Relaxed point defects in Sb8O11 (Cm)

Each is one defect in a periodic cell, named by the atoms that it adds and removes. Nearby atoms may have rearranged, and its site needn't be the most stable one. Unless it was free, the lattice is the bulk crystal's, which may come from another functional.

One Sb vacancy (O99Sb71, net moment 1 μB), relaxed in r2SCAN+rVV10:
170
Lattice="6.8188 -11.7274 0.0062 0 23.4547 0 -0.1164 0 19.1818" pbc="T T T"
Sb 5.149 -7.918 0.596
Sb 1.419 6.369 0.572
Sb 5.149 7.902 0.596
Sb 1.36 9.28 0.571
Sb 4.791 11.72 0.593
Sb 1.36 14.16 0.571
Sb 1.419 17.071 0.572
Sb 4.913 -0.008 0.665
Sb 4.981 -3.961 0.796
Sb 1 -0.009 0.815
Sb 4.981 3.946 0.797
O 6.283 -10.447 1.035
O 6.283 10.43 1.035
O 6.301 -5.395 1.195
O 6.255 -2.496 1.208
O 6.255 2.481 1.208
O 6.301 5.38 1.195
O 5.381 -3.927 3.63
O 1.117 -1.446 3.646
O 1.117 1.43 3.646
O 5.381 3.911 3.63
O 5.374 11.719 3.633
O 1.122 6.351 3.684
O 1.12 9.258 3.674
O 1.12 14.181 3.674
O 1.122 17.088 3.684
Sb 6.045 -9.928 4.079
Sb 6.045 -5.74 4.087
Sb 6.043 -2.11 4.077
Sb 6.043 2.095 4.077
Sb 6.045 5.724 4.088
Sb 2.374 7.807 4.144
Sb 6.045 9.911 4.079
Sb 2.374 15.632 4.144
Sb 2.512 -3.918 4.193
Sb 2.379 -0.008 4.16
Sb 2.512 3.902 4.193
Sb 2.521 11.719 4.192
O 3.364 -5.382 5.235
O 3.354 -2.444 5.234
O 3.354 2.429 5.234
O 0.818 3.895 5.229
O 3.364 5.366 5.235
O 3.366 10.249 5.233
O 0.824 11.719 5.224
O 3.366 13.19 5.233
O 0.818 19.544 5.229
O 6.215 -10.264 6.03
O 6.214 -5.389 6.039
O 6.212 -2.453 6.031
O 6.212 2.437 6.031
O 6.214 5.373 6.039
O 6.215 10.248 6.03
O 1.954 -0.008 6.087
O 1.966 7.811 6.079
O 1.966 15.628 6.08
Sb 0.218 -0.008 7.067
Sb 0.23 7.811 7.065
Sb 0.23 15.628 7.065
Sb 3.563 -5.733 7.176
Sb 3.562 -2.099 7.177
Sb 3.562 2.083 7.176
Sb 0.409 3.9 7.171
Sb 3.563 5.717 7.176
Sb 3.556 9.901 7.176
Sb 0.406 11.719 7.161
Sb 3.556 13.538 7.176
Sb 0.409 19.539 7.171
O 4.212 -3.915 7.64
O 1.663 -2.45 7.643
O 1.663 2.434 7.643
O 4.212 3.899 7.64
O 1.665 5.364 7.638
O 1.659 10.255 7.637
O 4.209 11.719 7.637
O 1.659 13.184 7.637
O 1.665 18.075 7.638
O 3.349 -5.384 10.044
O 3.349 -2.446 10.047
O 3.349 2.43 10.047
O 0.798 3.901 10.038
O 3.349 5.368 10.044
O 3.335 10.251 10.047
O 3.335 13.188 10.047
O 0.798 19.538 10.038
O 0.786 11.719 10.05
Sb 4.602 -3.915 10.498
Sb 1.447 -2.099 10.49
Sb 1.447 2.084 10.49
Sb 4.602 3.899 10.498
Sb 1.448 5.717 10.489
Sb 1.436 9.903 10.501
Sb 4.589 11.719 10.495
Sb 1.436 13.536 10.501
Sb 1.448 17.722 10.489
Sb 4.756 -7.821 10.608
Sb 4.765 -0.008 10.634
Sb 4.756 7.805 10.608
O 5.607 -9.289 11.633
O 5.611 -6.358 11.639
O 5.611 6.343 11.64
O 3.063 7.807 11.645
O 5.607 9.273 11.633
O 3.063 15.631 11.645
O 5.61 -1.472 11.672
O 3.06 -0.008 11.652
O 5.61 1.456 11.672
O 4.194 -3.918 12.443
O 1.639 -2.451 12.435
O 1.639 2.435 12.435
O 4.194 3.902 12.443
O 1.646 5.373 12.435
O 1.637 10.249 12.446
O 4.185 11.72 12.442
O 1.637 13.19 12.446
O 1.645 18.066 12.435
Sb 2.493 -3.917 13.462
Sb 2.493 3.901 13.462
Sb 2.486 11.719 13.467
Sb 5.813 -9.653 13.571
Sb 5.811 -5.993 13.579
Sb 5.795 -1.832 13.615
Sb 2.64 -0.008 13.59
Sb 5.795 1.816 13.615
Sb 5.811 5.977 13.579
Sb 2.655 7.801 13.584
Sb 5.813 9.637 13.571
Sb 2.654 15.638 13.584
O 6.461 -7.824 14.038
O 6.461 7.808 14.038
O 3.915 9.269 14.047
O 3.915 14.17 14.047
O 3.914 -6.353 14.051
O 3.893 -1.477 14.059
O 6.447 -0.008 14.087
O 3.892 1.461 14.059
O 3.914 6.337 14.051
O 5.637 -9.298 16.32
O 5.659 -6.357 16.343
O 5.659 6.341 16.344
O 5.637 9.282 16.32
O 5.575 -1.478 16.407
O 5.574 1.462 16.407
O 3.03 -0.008 16.511
O 3.095 7.805 16.502
O 3.095 15.634 16.502
Sb 0.088 3.891 16.695
Sb 0.088 19.548 16.696
Sb 3.771 9.656 16.828
Sb -0.002 11.72 16.822
Sb 3.771 13.784 16.827
Sb 3.81 -6.004 16.914
Sb 3.714 -1.834 16.934
Sb 3.714 1.819 16.935
Sb 3.809 5.989 16.914
Sb 0.303 -0.008 17.171
Sb 0.444 7.809 17.346
Sb 0.444 15.63 17.346
O 5.153 11.719 17.808
O 5.331 -3.951 18.042
O 5.331 3.936 18.042
O 6.603 -7.877 18.639
O 6.603 7.861 18.639
O 3.995 -6.496 18.825
O 6.41 -0.008 18.753
O 3.995 6.48 18.825
O 3.99 9.308 18.785
O 3.99 14.131 18.785
O 3.841 -1.45 18.862
O 3.84 1.434 18.863
